Relaxed structures from a DFT study of B on Ga's site at the perfect basal screw dislocation in GaN (P63mc)

They can include metastable forms and reference structures, such as a clean host or a free molecule. Learned potentials proposed many of the starting structures, and made any amorphous part.

The defect in the dipole's cell (BGa287N288), relaxed in r2SCAN:
576
Lattice="16.6421 -15.5336 1.5917 16.5744 15.5336 -1.592 0 0 12.7345" pbc="T T T"
N 23.267 7.447 -0.686
Ga 10.366 8.086 -0.627
N 12.206 7.451 -0.475
Ga 21.432 8.094 -0.516
N 21.436 10.046 -0.496
Ga 12.207 10.684 -0.492
N 21.436 4.876 -0.401
Ga 12.221 5.5 -0.417
N 17.738 7.46 -0.408
Ga 15.898 8.095 -0.4
N 15.898 10.046 -0.405
Ga 17.737 10.683 -0.398
N 15.908 4.865 -0.313
Ga 17.744 5.509 -0.324
N 17.728 12.635 -0.324
Ga 15.889 13.273 -0.301
N 12.206 2.261 -0.183
Ga 21.423 2.925 -0.234
N 17.732 2.275 -0.136
Ga 15.899 2.915 -0.146
N 15.933 -0.319 0.137
Ga 17.763 0.328 0.113
N 26.178 2.353 0.101
N 21.461 -0.315 0.207
Ga 12.242 0.315 0.18
N 3.85 2.275 0.209
Ga 29.662 2.92 0.181
N 17.771 -2.903 0.324
Ga 15.931 -2.27 0.299
Ga 23.274 0.347 0.291
N 12.246 -2.923 0.39
Ga 21.468 -2.267 0.42
N 10.43 -0.327 0.377
Ga 10.413 -2.272 0.531
N 23.305 -2.886 0.626
Ga 7.607 2.903 0.564
N 7.612 4.853 0.612
Ga 26.077 5.431 0.58
N 10.405 -5.509 0.651
Ga 23.311 -4.843 0.654
N 27.013 -5.495 0.938
Ga 6.705 -4.858 0.936
N 9.431 7.444 0.95
Ga 24.213 8.069 0.879
N 6.69 -2.9 0.963
Ga 27.01 -2.236 1.046
Ga 24.253 2.931 1.01
N 24.233 4.858 0.979
Ga 9.443 5.49 0.964
N 20.501 7.462 1.09
Ga 13.134 8.091 1.122
N 13.135 10.042 1.105
Ga 20.504 10.681 1.112
N 28.846 -2.896 1.194
Ga 4.854 -2.273 1.173
N 27.02 -0.284 1.185
N 9.392 2.247 1.244
N 13.149 4.859 1.199
Ga 20.503 5.514 1.188
N 14.974 7.456 1.192
Ga 18.661 8.097 1.177
N 18.663 10.048 1.185
Ga 14.974 10.679 1.19
Ga 6.642 0.349 1.318
N 18.667 4.873 1.275
Ga 14.983 5.504 1.265
N 14.971 12.629 1.276
Ga 18.655 13.27 1.276
N 4.835 -0.32 1.39
N 32.521 -0.309 1.449
Ga 28.839 0.328 1.41
N 20.474 2.275 1.39
Ga 13.138 2.911 1.399
Ga 18.651 2.922 1.435
Ga 1.137 0.332 1.478
N 14.973 2.27 1.462
N 14.943 -13.252 1.712
N 18.691 -0.315 1.731
Ga 15.003 0.321 1.711
Ga 20.516 0.34 1.747
Ga 18.667 -12.611 1.753
N 13.178 -0.326 1.788
N 28.815 2.26 1.794
Ga 4.788 2.926 1.841
N 18.694 -10.661 1.913
Ga 15.002 -10.033 1.919
N 15.009 -2.913 1.907
Ga 18.695 -2.266 1.908
Ga 27.003 2.912 1.864
N 13.17 -10.672 1.989
Ga 20.531 -10.02 2
N 15.005 -8.083 1.991
Ga 18.693 -7.438 2.009
N 18.699 -5.488 2
Ga 15.006 -4.864 1.993
N 20.534 -2.9 2.012
Ga 13.171 -2.276 1.955
N 24.296 -0.307 2.024
Ga 9.445 0.316 1.96
N 6.585 2.242 2.026
N 20.533 -8.071 2.096
Ga 13.16 -7.465 2.053
N 13.169 -5.512 2.071
Ga 20.539 -4.853 2.073
N 9.475 -8.134 2.214
N 9.464 -2.911 2.164
Ga 24.25 -2.252 2.231
N 27.002 4.846 2.163
Ga 6.661 5.49 2.193
Ga 24.236 -7.445 2.302
N 24.244 -5.489 2.269
Ga 9.474 -4.862 2.255
N 7.639 -5.505 2.506
Ga 26.082 -4.848 2.514
Ga 7.64 -2.26 2.544
N 23.271 7.441 2.493
N 26.075 -2.894 2.602
N 10.389 4.85 2.597
Ga 23.276 5.49 2.584
Ga 10.365 8.085 2.555
N 23.207 2.243 2.747
N 12.207 7.452 2.707
Ga 21.434 8.092 2.666
N 21.436 10.044 2.687
Ga 12.21 10.671 2.694
N 3.918 -2.9 2.765
Ga 29.775 -2.268 2.818
N 7.686 -0.315 2.756
Ga 26.057 0.325 2.809
Ga 10.378 2.906 2.834
N 21.434 4.878 2.777
Ga 12.221 5.5 2.766
N 17.738 7.46 2.776
Ga 15.898 8.093 2.784
N 15.899 10.043 2.78
Ga 17.738 10.682 2.786
Ga 21.409 2.928 2.938
N 15.907 4.865 2.871
Ga 17.742 5.509 2.861
N 17.732 12.633 2.86
Ga 15.893 13.268 2.884
N 2.069 -0.312 3.044
N 29.776 -0.321 2.984
Ga 3.895 0.339 3.03
N 12.206 2.261 3.001
Ga 15.896 2.915 3.04
Ga 31.6 0.326 3.065
N 17.729 2.275 3.05
N 17.733 -13.256 3.317
Ga 15.894 -12.617 3.322
N 15.931 -0.319 3.321
Ga 17.76 0.328 3.297
N 21.45 -0.318 3.39
Ga 12.242 0.315 3.364
N 3.849 2.275 3.391
Ga 29.734 2.914 3.387
N 15.929 -10.668 3.497
Ga 17.766 -10.026 3.509
N 17.771 -2.903 3.508
Ga 15.931 -2.27 3.483
Ga 23.255 0.355 3.461
N 26.006 2.257 3.49
N 21.461 -10.656 3.593
Ga 12.254 -10.034 3.603
N 17.768 -8.076 3.593
Ga 15.927 -7.444 3.583
N 15.933 -5.493 3.587
Ga 17.772 -4.854 3.582
N 12.246 -2.925 3.572
Ga 21.465 -2.269 3.604
N 10.43 -0.327 3.56
N 12.242 -8.086 3.661
Ga 21.464 -7.441 3.702
N 21.47 -5.488 3.681
Ga 12.243 -4.875 3.669
Ga 10.414 -2.273 3.715
Ga 7.606 2.903 3.748
Ga 10.398 -7.47 3.799
N 10.403 -5.513 3.831
Ga 23.31 -4.847 3.839
N 23.302 -2.891 3.813
N 7.611 4.853 3.796
Ga 26.055 5.483 3.795
N 23.302 -8.089 3.872
N 27.012 -5.496 4.119
Ga 6.703 -4.853 4.118
N 6.689 -2.897 4.146
Ga 9.443 5.49 4.148
N 9.431 7.444 4.134
Ga 24.205 8.082 4.064
Ga 27.021 -2.265 4.238
Ga 24.224 2.908 4.204
N 24.225 4.853 4.163
N 20.502 7.462 4.273
Ga 13.135 8.087 4.307
N 13.138 10.036 4.291
Ga 20.504 10.68 4.296
N 28.853 -2.915 4.385
Ga 4.852 -2.271 4.357
N 27.035 -0.318 4.393
N 9.391 2.247 4.428
N 13.149 4.859 4.383
Ga 14.985 5.503 4.45
Ga 20.505 5.514 4.371
N 14.976 7.454 4.377
Ga 18.662 8.096 4.36
N 18.663 10.047 4.369
Ga 14.976 10.677 4.375
Ga 6.64 0.349 4.502
N 18.668 4.873 4.458
N 14.974 12.626 4.461
Ga 18.655 13.269 4.461
N 4.832 -0.319 4.574
N 32.53 -0.316 4.639
Ga 28.846 0.319 4.594
N 14.974 2.27 4.648
N 20.477 2.277 4.574
Ga 13.139 2.911 4.584
Ga 18.652 2.923 4.62
Ga 1.142 0.33 4.665
N 14.992 -13.262 4.913
Ga 18.665 -12.612 4.934
N 18.69 -0.315 4.915
Ga 15.003 0.321 4.896
Ga 20.514 0.341 4.932
N 13.178 -0.325 4.971
N 28.804 2.26 4.972
Ga 4.785 2.925 5.025
N 18.692 -10.661 5.095
Ga 15.012 -10.031 5.106
N 15.01 -2.91 5.091
Ga 13.171 -2.276 5.138
Ga 18.694 -2.265 5.093
Ga 9.445 0.316 5.143
Ga 26.983 2.906 5.133
N 13.177 -10.674 5.173
Ga 20.53 -10.021 5.183
N 15.008 -8.081 5.177
Ga 13.167 -7.448 5.244
Ga 18.693 -7.439 5.192
N 18.698 -5.487 5.183
Ga 15.009 -4.86 5.177
N 20.533 -2.9 5.197
N 24.299 -0.31 5.207
N 6.583 2.242 5.21
N 20.533 -8.072 5.279
N 13.171 -5.5 5.258
Ga 20.539 -4.853 5.257
N 9.464 -2.912 5.347
N 9.466 -8.097 5.41
Ga 9.473 -4.864 5.437
Ga 24.25 -2.254 5.415
N 26.992 4.846 5.354
Ga 6.66 5.489 5.377
Ga 24.235 -7.448 5.486
N 24.242 -5.492 5.454
N 7.635 -5.497 5.689
Ga 26.08 -4.858 5.699
Ga 7.64 -2.259 5.727
N 23.27 7.444 5.677
Ga 10.366 8.082 5.74
N 26.073 -2.907 5.788
N 10.389 4.85 5.781
Ga 23.275 5.491 5.768
N 3.919 -2.901 5.949
N 7.686 -0.315 5.939
N 23.209 2.248 5.941
N 12.207 7.45 5.892
Ga 21.433 8.092 5.851
N 21.435 10.045 5.871
Ga 12.213 10.668 5.879
Ga 29.779 -2.271 6.004
Ga 26.054 0.319 6.002
Ga 10.378 2.905 6.018
N 21.434 4.879 5.961
Ga 12.221 5.499 5.951
Ga 17.746 5.508 6.046
N 17.74 7.459 5.96
Ga 15.899 8.092 5.969
N 15.899 10.043 5.966
Ga 17.738 10.682 5.971
N 17.73 12.633 6.045
Ga 21.412 2.93 6.125
N 15.91 4.864 6.055
Ga 15.891 13.27 6.071
N 2.07 -0.314 6.233
N 29.782 -0.322 6.17
Ga 3.895 0.34 6.216
Ga 31.605 0.325 6.25
N 12.206 2.261 6.185
N 17.738 2.277 6.239
Ga 15.902 2.914 6.226
N 17.749 -13.258 6.508
Ga 15.917 -12.618 6.52
N 15.934 -0.317 6.506
Ga 12.241 0.314 6.548
Ga 17.763 0.329 6.483
N 21.454 -0.316 6.574
Ga 23.257 0.36 6.641
N 3.85 2.275 6.579
Ga 29.73 2.913 6.577
N 15.935 -10.669 6.684
Ga 17.77 -10.025 6.695
N 17.772 -2.901 6.693
Ga 15.932 -2.268 6.667
N 10.43 -0.327 6.744
N 21.459 -10.657 6.777
Ga 12.25 -10.036 6.786
N 12.239 -8.086 6.843
N 17.771 -8.075 6.778
Ga 15.93 -7.443 6.769
N 15.934 -5.493 6.771
Ga 17.773 -4.853 6.767
N 12.246 -2.92 6.757
Ga 21.465 -2.267 6.788
N 26.01 2.245 6.768
Ga 21.464 -7.441 6.886
N 21.471 -5.487 6.866
Ga 12.244 -4.868 6.856
Ga 10.413 -2.273 6.899
Ga 7.606 2.903 6.931
Ga 10.399 -7.455 6.991
N 10.404 -5.503 7.018
Ga 23.31 -4.846 7.024
N 23.303 -2.887 7
N 7.611 4.853 6.979
Ga 26.053 5.485 6.99
N 23.301 -8.09 7.056
Ga 24.204 8.084 7.248
N 27.014 -5.498 7.304
Ga 6.701 -4.85 7.303
N 6.689 -2.894 7.33
N 24.223 4.857 7.349
Ga 9.443 5.489 7.332
N 9.43 7.443 7.318
Ga 27.026 -2.281 7.417
Ga 24.228 2.911 7.406
Ga 4.853 -2.271 7.541
N 20.504 7.462 7.459
Ga 13.136 8.085 7.492
Ga 18.664 8.096 7.545
N 13.138 10.034 7.477
Ga 20.505 10.68 7.48
N 28.858 -2.918 7.57
N 27.05 -0.336 7.564
N 9.391 2.246 7.611
N 13.15 4.859 7.567
N 18.673 4.872 7.644
Ga 14.986 5.502 7.633
Ga 20.51 5.513 7.559
N 14.977 7.453 7.56
N 18.664 10.047 7.554
Ga 14.973 10.68 7.558
N 14.967 12.631 7.646
Ga 18.655 13.269 7.645
Ga 6.642 0.349 7.686
N 4.834 -0.319 7.758
N 32.524 -0.314 7.83
Ga 28.852 0.322 7.777
N 14.974 2.27 7.831
N 20.501 2.28 7.771
Ga 13.139 2.911 7.767
Ga 18.668 2.922 7.809
Ga 1.138 0.33 7.852
N 14.99 -13.262 8.098
Ga 18.666 -12.612 8.126
N 18.697 -0.312 8.1
Ga 15.003 0.321 8.08
Ga 20.523 0.343 8.121
N 13.178 -0.325 8.156
N 28.802 2.26 8.16
Ga 4.788 2.926 8.21
N 18.693 -10.662 8.282
Ga 15.012 -10.032 8.29
N 15.01 -2.91 8.275
Ga 13.171 -2.276 8.323
Ga 18.696 -2.264 8.277
Ga 9.445 0.316 8.327
N 13.177 -10.675 8.353
Ga 20.531 -10.021 8.368
N 15.008 -8.082 8.36
Ga 13.167 -7.45 8.428
Ga 18.693 -7.438 8.377
N 13.171 -5.501 8.442
N 18.699 -5.487 8.368
Ga 15.009 -4.86 8.362
Ga 20.54 -4.851 8.442
N 20.535 -2.897 8.382
N 24.313 -0.298 8.398
N 6.585 2.241 8.394
Ga 26.989 2.909 8.409
N 20.533 -8.072 8.464
N 9.464 -2.912 8.533
N 26.998 4.854 8.533
N 9.465 -8.094 8.597
N 24.242 -5.492 8.637
Ga 9.473 -4.864 8.625
Ga 24.253 -2.253 8.602
Ga 6.661 5.489 8.561
Ga 24.235 -7.448 8.669
N 7.634 -5.495 8.873
Ga 26.08 -4.86 8.883
Ga 7.64 -2.26 8.912
N 23.273 7.446 8.862
Ga 10.366 8.083 8.924
N 26.073 -2.909 8.97
N 10.389 4.85 8.965
Ga 23.284 5.493 8.959
Ga 21.437 8.092 9.036
N 3.919 -2.901 9.133
N 7.686 -0.315 9.123
N 21.442 4.877 9.148
Ga 12.221 5.499 9.134
N 12.207 7.451 9.076
N 17.739 7.459 9.143
N 15.898 10.046 9.149
N 21.436 10.045 9.056
Ga 12.211 10.668 9.062
Ga 29.772 -2.259 9.193
Ga 26.079 0.277 9.164
N 23.279 2.263 9.164
Ga 10.378 2.906 9.201
N 15.91 4.865 9.239
Ga 17.746 5.509 9.229
Ga 15.898 8.094 9.152
Ga 17.737 10.682 9.154
N 17.73 12.634 9.228
Ga 21.456 2.928 9.32
Ga 15.891 13.272 9.253
N 2.071 -0.314 9.416
N 29.763 -0.305 9.37
Ga 3.896 0.339 9.4
Ga 31.589 0.329 9.44
N 12.206 2.261 9.368
N 17.737 2.275 9.419
Ga 15.902 2.915 9.408
N 17.735 -13.257 9.698
Ga 15.896 -12.62 9.716
N 15.935 -0.318 9.689
Ga 12.241 0.315 9.732
Ga 17.764 0.329 9.666
N 21.469 -0.309 9.756
N 3.851 2.275 9.761
Ga 29.671 2.919 9.786
N 15.931 -10.671 9.871
Ga 17.768 -10.027 9.879
N 12.246 -2.926 9.942
N 17.772 -2.901 9.876
Ga 15.932 -2.269 9.851
N 10.43 -0.328 9.928
Ga 23.28 0.368 9.853
N 21.461 -10.657 9.961
Ga 12.252 -10.036 9.966
N 12.241 -8.089 10.025
N 17.769 -8.076 9.962
Ga 15.928 -7.444 9.953
N 15.934 -5.494 9.955
N 21.472 -5.486 10.049
Ga 12.242 -4.876 10.042
Ga 17.772 -4.853 9.951
Ga 21.471 -2.263 9.971
Ga 21.465 -7.44 10.07
Ga 10.414 -2.273 10.083
Ga 7.607 2.903 10.115
N 23.302 -8.09 10.24
Ga 10.396 -7.473 10.185
N 10.402 -5.514 10.205
Ga 23.311 -4.844 10.208
N 23.306 -2.886 10.183
N 26.155 2.41 10.174
N 7.612 4.853 10.163
Ga 26.073 5.416 10.193
Ga 24.216 8.066 10.434
N 27.012 -5.497 10.489
Ga 6.703 -4.854 10.49
N 6.69 -2.897 10.515
N 24.219 4.872 10.544
Ga 9.443 5.49 10.516
N 9.431 7.444 10.502
Ga 27.022 -2.28 10.604
Ga 24.311 2.924 10.648
N 20.503 7.461 10.641
Ga 4.854 -2.272 10.725
N 27.029 -0.34 10.732
N 13.149 4.859 10.75
Ga 20.509 5.511 10.739
N 14.975 7.455 10.743
Ga 13.135 8.089 10.676
Ga 18.663 8.096 10.728
N 13.136 10.039 10.661
N 18.663 10.047 10.737
Ga 14.971 10.684 10.742
Ga 20.504 10.681 10.663
N 28.852 -2.919 10.751
N 9.392 2.246 10.795
N 18.672 4.872 10.827
Ga 14.984 5.504 10.816
N 14.963 12.636 10.827
Ga 18.655 13.27 10.827
N 4.835 -0.32 10.941
Ga 6.642 0.349 10.869
N 20.496 2.277 10.943
Ga 13.139 2.911 10.95
N 32.527 -0.312 11.008
Ga 1.139 0.331 11.032
Ga 28.792 0.382 10.962
N 14.973 2.27 11.013
Ga 18.665 2.921 10.987
N 14.947 -13.258 11.3
Ga 18.667 -12.611 11.307
N 13.178 -0.326 11.338
N 18.698 -0.313 11.282
Ga 15.003 0.321 11.262
Ga 20.525 0.341 11.3
N 28.555 2.362 11.362
Ga 4.788 2.926 11.393
N 13.177 -10.677 11.535
N 18.694 -10.661 11.465
Ga 15.008 -10.034 11.475
N 15.005 -8.084 11.545
Ga 15.006 -4.864 11.545
N 15.009 -2.913 11.458
Ga 13.171 -2.276 11.505
Ga 18.697 -2.264 11.46
Ga 9.445 0.316 11.51
B 26.992 2.931 11.498
Ga 20.531 -10.021 11.551
N 20.534 -8.071 11.647
Ga 13.16 -7.466 11.618
Ga 18.694 -7.438 11.56
N 13.169 -5.513 11.629
N 18.7 -5.487 11.551
Ga 20.54 -4.851 11.624
N 20.536 -2.898 11.562
N 24.308 -0.292 11.568
N 6.585 2.241 11.577
N 9.464 -2.912 11.716
N 27.01 4.604 11.691
Ga 6.662 5.49 11.745
N 9.476 -8.14 11.793
N 24.243 -5.492 11.82
Ga 9.473 -4.863 11.807
Ga 24.259 -2.238 11.782
Ga 24.236 -7.447 11.853
N 7.639 -5.507 12.057
Ga 26.08 -4.853 12.069
Ga 7.64 -2.26 12.096
N 10.389 4.85 12.148
Ga 23.273 5.498 12.133
N 26.073 -2.903 12.156
N 3.919 -2.9 12.316
N 7.686 -0.315 12.307
Ga 26.091 0.419 12.292
N 23.227 2.24 12.325
Ga 29.767 -2.248 12.361
Ga 10.378 2.906 12.384
N 29.756 -0.287 12.515
N 2.071 -0.313 12.597
Ga 3.896 0.339 12.582
Ga 31.589 0.335 12.61
N 17.738 -13.256 12.875
Ga 15.902 -12.614 12.887
N 15.933 -10.667 13.052
N 21.461 -10.657 13.144
Ga 12.219 -10.096 13.145
Ga 17.768 -10.025 13.062
N 17.77 -8.075 13.145
Ga 15.929 -7.445 13.136
N 15.934 -5.495 13.138
Ga 17.773 -4.854 13.133
N 12.225 -8.128 13.21
N 21.472 -5.486 13.232
Ga 12.243 -4.871 13.222
Ga 21.465 -7.44 13.253
N 23.302 -8.089 13.424
Ga 10.4 -7.461 13.356
